Relaxed point defects in Sr2Al2O5 (Ima2)

Each is one defect in a periodic cell, named by the atoms that it adds and removes. Nearby atoms may have rearranged, and its site needn't be the most stable one. Unless it was free, the lattice is the bulk crystal's, which may come from another functional.

One interstitial Mg atom (Al20MgO50Sr20, charge +2), loosely relaxed in r2SCAN:
91
Lattice="-7.4335 2.7735 8.1345 7.4335 2.7735 8.1345 -7.4335 8.3206 -2.7115" pbc="T T T"
O -5.313 8.543 -0.109
O -2.09 2.982 0.016
Al -7.241 8.294 -0.027
Sr -5.79 5.389 0.072
O 0.07 1.377 1.298
O -7.306 6.914 1.36
O -7.381 9.682 1.35
O -3.718 7.402 1.769
Sr -1.352 2.741 2.613
O -5.089 5.005 2.7
O -2.338 5.008 2.69
Sr -9.019 8.282 2.677
Al -3.713 6.046 2.794
Sr -5.764 8.356 2.793
Sr -1.673 8.369 2.792
Mg -3.734 3.727 3.544
O 0.25 4.148 4.043
O -0.075 6.888 4.047
O -7.538 9.743 4.032
O -7.364 6.89 4.052
O -3.717 6.614 4.439
O -11.154 10.135 4.529
O -5.141 3.098 5
O -2.411 3.155 4.98
Sr -5.803 5.477 5.348
Sr -1.633 5.473 5.346
O -9.516 8.067 5.341
O 2.143 2.501 5.436
Al 0.279 2.763 5.397
Al -7.484 8.317 5.421
Al 0.046 8.318 5.418
O -5.356 8.616 5.357
O -2.081 8.621 5.356
Sr 1.695 5.642 5.522
Al -3.718 7.978 5.541
Sr -5.824 11.049 5.477
Sr -1.609 11.056 5.467
Al -3.749 2.227 5.568
Al -11.152 8.693 5.563
Al 3.724 3.215 5.675
O -7.488 4.135 6.719
O 0.062 4.128 6.713
O -7.312 6.937 6.773
O -0.123 6.939 6.771
O -7.594 9.684 6.776
O 0.153 9.685 6.777
O -3.718 7.402 7.184
O -11.154 9.177 7.249
O 3.713 3.756 7.36
O -5.302 5.272 7.994
O -2.129 5.274 7.987
O -5.313 10.957 7.994
O -2.106 10.972 8.001
O -9.567 11.32 8.018
Sr -5.765 2.812 8.095
Sr -1.672 2.816 8.083
Al -7.231 5.541 8.083
Al -0.198 5.542 8.079
Sr -5.748 8.488 8.07
Sr -1.69 8.491 8.069
Al -7.645 11.064 8.104
O 2.071 5.751 8.153
Al -3.715 5.993 8.205
Sr -9.086 8.159 8.207
Al -11.155 10.625 8.22
Al -3.714 11.602 8.339
Al 3.71 5.179 8.446
O -0.076 4.146 9.427
O -7.181 6.931 9.478
O -0.26 6.935 9.477
O -7.569 9.686 9.49
O -7.492 12.446 9.474
O -3.715 6.589 9.861
O -3.72 11.827 10.084
O 3.711 4.932 10.275
Sr 1.338 5.509 10.735
Sr -5.629 5.442 10.84
Sr -1.806 5.445 10.848
Al -7.156 8.311 10.836
Al -0.291 8.314 10.838
O -5.31 8.634 10.779
O -2.133 8.642 10.778
Sr -5.856 11.047 10.801
Al -3.719 7.942 10.988
O -0.251 6.931 12.172
O -7.324 12.512 12.168
O -3.717 7.31 12.637
Al -0.23 5.542 13.526
O -5.352 10.837 13.474
O -2.122 5.289 13.575
Sr -1.695 8.412 13.662

One interstitial Mg atom (Al20MgO50Sr20), loosely relaxed in r2SCAN:
91
Lattice="-7.4335 2.7735 8.1345 7.4335 2.7735 8.1345 -7.4335 8.3206 -2.7115" pbc="T T T"
O -5.306 8.552 -0.16
O -2.106 3.023 -0.032
Al -7.22 8.282 -0.023
O 0.045 1.376 1.31
O -7.349 9.622 1.325
O -7.301 6.913 1.363
O -3.721 7.454 1.722
O -5.108 5.068 2.577
O -2.338 5.064 2.573
Sr -1.337 2.703 2.658
Sr -9.083 8.394 2.727
Al -3.721 6.112 2.752
Sr -5.754 8.379 2.795
Sr -1.686 8.379 2.795
Mg -3.721 3.782 3.176
O 0.206 4.174 4.019
O -7.304 6.876 4.058
O -0.135 6.876 4.058
O -7.422 9.665 4.111
O -3.719 6.745 4.35
O -11.15 10.149 4.455
Sr -5.718 5.326 5.341
Sr -1.721 5.326 5.341
O -9.522 8.057 5.336
O 2.114 2.519 5.413
Al 0.069 2.739 5.445
O -5.65 2.752 5.422
O -1.786 2.752 5.42
Al -7.355 8.298 5.431
Al -0.092 8.299 5.43
O -5.339 8.637 5.432
O -2.101 8.637 5.432
Al -3.718 2.556 5.476
Sr 1.648 5.637 5.498
Al -11.149 8.725 5.512
Sr -5.813 11.068 5.474
Sr -1.627 11.071 5.473
Al 3.713 3.207 5.64
Al -3.72 7.978 5.567
O -7.539 4.165 6.77
O 0.101 4.163 6.768
O -7.253 6.931 6.772
O -0.185 6.933 6.77
O -7.566 9.679 6.803
O 0.126 9.68 6.802
O -3.719 7.342 7.185
O -11.152 9.189 7.214
O 3.71 3.757 7.318
O -5.305 5.24 8.034
O -2.128 5.241 8.034
O -5.302 10.952 8
O -2.141 10.953 7.997
O -9.566 11.326 7.978
Sr -5.777 2.759 8.052
Sr -1.66 2.762 8.052
Al -7.215 5.533 8.085
Al -0.21 5.534 8.085
O 2.08 5.79 8.108
Sr -5.729 8.493 8.105
Sr -1.709 8.494 8.107
Al -7.651 11.055 8.112
Al -3.717 5.952 8.226
Sr -9.072 8.168 8.157
Sr 1.632 8.17 8.154
Al -11.153 10.641 8.172
Al -3.721 11.635 8.315
Al 3.707 5.196 8.354
O -0.05 4.147 9.446
O -7.185 6.926 9.479
O -0.251 6.928 9.48
O -7.57 9.686 9.499
O -7.524 12.395 9.461
O -3.719 6.604 9.869
O -3.72 12.072 9.992
O 3.711 4.905 10.14
Sr 1.329 5.473 10.795
Al -7.177 8.349 10.834
Al -0.257 8.349 10.835
O -5.308 8.674 10.782
O -2.13 8.673 10.783
Sr -5.647 5.451 10.885
Sr -1.79 5.452 10.884
Sr -5.79 11.169 10.866
Al -3.719 7.967 10.991
O -0.21 6.946 12.156
O -7.452 12.439 12.247
O -3.719 7.33 12.63
O -5.34 10.826 13.47
O -2.12 5.294 13.552
Al -0.073 5.513 13.58
Sr -1.653 8.41 13.635

One interstitial Mg atom (Al20MgO50Sr20, charge +1, atomic moments summing to 0.3 μB), loosely relaxed in r2SCAN:
91
Lattice="-7.4335 2.7735 8.1345 7.4335 2.7735 8.1345 -7.4335 8.3206 -2.7115" pbc="T T T"
O -5.308 8.571 -0.06
Al -7.21 8.287 -0.023
O -1.868 2.815 0.095
Sr -5.747 5.338 0.072
O 0.112 1.347 1.33
O -7.291 6.913 1.358
O -7.376 9.68 1.37
O -3.72 7.384 1.776
Sr -1.34 2.725 2.624
O -5.093 4.998 2.707
O -2.339 5.004 2.704
Sr -9.023 8.287 2.667
Al -3.717 6.038 2.807
Sr -5.762 8.353 2.806
Sr -1.68 8.362 2.812
Mg -3.726 3.713 3.526
O -7.367 6.885 4.046
O -0.072 6.888 4.043
O -7.542 9.739 4.04
O 0.265 4.152 4.051
O -3.721 6.618 4.447
O -11.154 10.094 4.498
O -5.11 3.115 4.986
O -2.39 3.153 4.98
O -9.494 8.081 5.328
Al 0.279 2.76 5.406
Sr -5.817 5.471 5.362
Sr -1.62 5.474 5.361
Al -7.512 8.326 5.421
Al 0.084 8.326 5.417
O -5.357 8.634 5.363
O -2.1 8.648 5.359
O 2.142 2.491 5.451
Sr 1.724 5.634 5.541
Al -3.725 7.989 5.544
Sr -5.805 11.094 5.49
Sr -1.627 11.098 5.48
Al -3.734 2.228 5.555
Al -11.153 8.66 5.568
Al 3.719 3.219 5.655
O -7.478 4.109 6.709
O 0.045 4.106 6.708
O -7.334 6.939 6.767
O -0.103 6.94 6.764
O -7.623 9.683 6.786
O 0.177 9.679 6.781
O -3.72 7.409 7.183
O -11.156 9.277 7.196
O 3.715 3.867 7.292
O -5.309 5.269 7.986
O -2.125 5.274 7.984
O -5.278 10.952 7.973
O -2.092 10.982 7.994
Sr -5.747 2.807 8.1
Sr -1.693 2.81 8.088
Al -7.322 5.518 8.097
Al -0.118 5.517 8.095
Sr -5.772 8.487 8.06
Sr -1.668 8.485 8.056
Al -7.704 11.059 8.11
O -9.585 11.354 8.066
O 1.864 5.587 8.231
Al -3.718 5.989 8.189
Sr -9.13 8.108 8.206
Al -11.161 10.649 8.241
Al 3.716 5.348 8.344
Al -3.697 11.636 8.295
O -0.119 4.113 9.465
O -7.178 6.945 9.496
O -0.261 6.943 9.494
O -7.588 9.691 9.488
O -7.5 12.444 9.492
O -3.72 6.602 9.835
O -3.713 11.847 10.044
O 3.72 4.978 10.23
Sr 1.337 5.485 10.749
Sr -5.627 5.458 10.837
Sr -1.812 5.466 10.841
Al -7.154 8.314 10.84
Al -0.288 8.313 10.839
O -5.307 8.653 10.769
O -2.135 8.653 10.768
Sr -5.848 11.059 10.785
Al -3.721 7.95 10.959
O -0.265 6.926 12.18
O -7.325 12.51 12.17
O -3.719 7.267 12.576
Al -0.255 5.535 13.535
O -5.377 10.853 13.459
O -2.133 5.274 13.584
Sr -1.725 8.406 13.675
